Relaxed crystal structures

CsK4 (I4/mmm), relaxed in r2SCAN:
{"group": "I4/mmm", "cell": {"a": 6.429, "c": 21.936}, "sites": [["Cs", "2a", 0, 0, 0], ["K", "4d", 0, 0.5, 0.25], ["K", "4e", 0, 0, 0.3994]]}

CsK2Na2 (I4/mmm), relaxed in r2SCAN:
{"group": "I4/mmm", "cell": {"a": 6.259, "c": 18.147}, "sites": [["Cs", "2a", 0, 0, 0], ["K", "4d", 0, 0.5, 0.25], ["Na", "4e", 0, 0, 0.4031]]}

Li2BaRh2 (I4/mmm), relaxed in r2SCAN:
{"group": "I4/mmm", "cell": {"a": 4.492, "c": 10.06}, "sites": [["Ba", "2a", 0, 0, 0], ["Li", "4d", 0, 0.5, 0.25], ["Rh", "4e", 0, 0, 0.3789]]}

BaMg2Rh2 (I4/mmm), relaxed in r2SCAN:
{"group": "I4/mmm", "cell": {"a": 4.401, "c": 11.336}, "sites": [["Ba", "2a", 0, 0, 0], ["Mg", "4d", 0, 0.5, 0.25], ["Rh", "4e", 0, 0, 0.3879]]}

KRh2Te2 (I4/mmm), relaxed in r2SCAN:
{"group": "I4/mmm", "cell": {"a": 4.247, "c": 13.99}, "sites": [["K", "2a", 0, 0, 0], ["Rh", "4d", 0, 0.5, 0.25], ["Te", "4e", 0, 0, 0.3579]]}

LaRh2As2 (I4/mmm), relaxed in r2SCAN:
{"group": "I4/mmm", "cell": {"a": 4.05, "c": 11.642}, "sites": [["La", "2a", 0, 0, 0], ["Rh", "4d", 0, 0.5, 0.25], ["As", "4e", 0, 0, 0.3703]]}

BaMo2As2 (I4/mmm), relaxed in r2SCAN:
{"group": "I4/mmm", "cell": {"a": 3.908, "c": 14.58}, "sites": [["Ba", "2a", 0, 0, 0], ["Mo", "4d", 0, 0.5, 0.25], ["As", "4e", 0, 0, 0.3664]]}

KRu2Sb2 (I4/mmm), relaxed in r2SCAN:
{"group": "I4/mmm", "cell": {"a": 4.286, "c": 13.583}, "sites": [["K", "2a", 0, 0, 0], ["Ru", "4d", 0, 0.5, 0.25], ["Sb", "4e", 0, 0, 0.3554]]}

KMo2As2 (I4/mmm), relaxed in r2SCAN:
{"group": "I4/mmm", "cell": {"a": 3.788, "c": 15.493}, "sites": [["K", "2a", 0, 0, 0], ["Mo", "4d", 0, 0.5, 0.25], ["As", "4e", 0, 0, 0.3646]]}
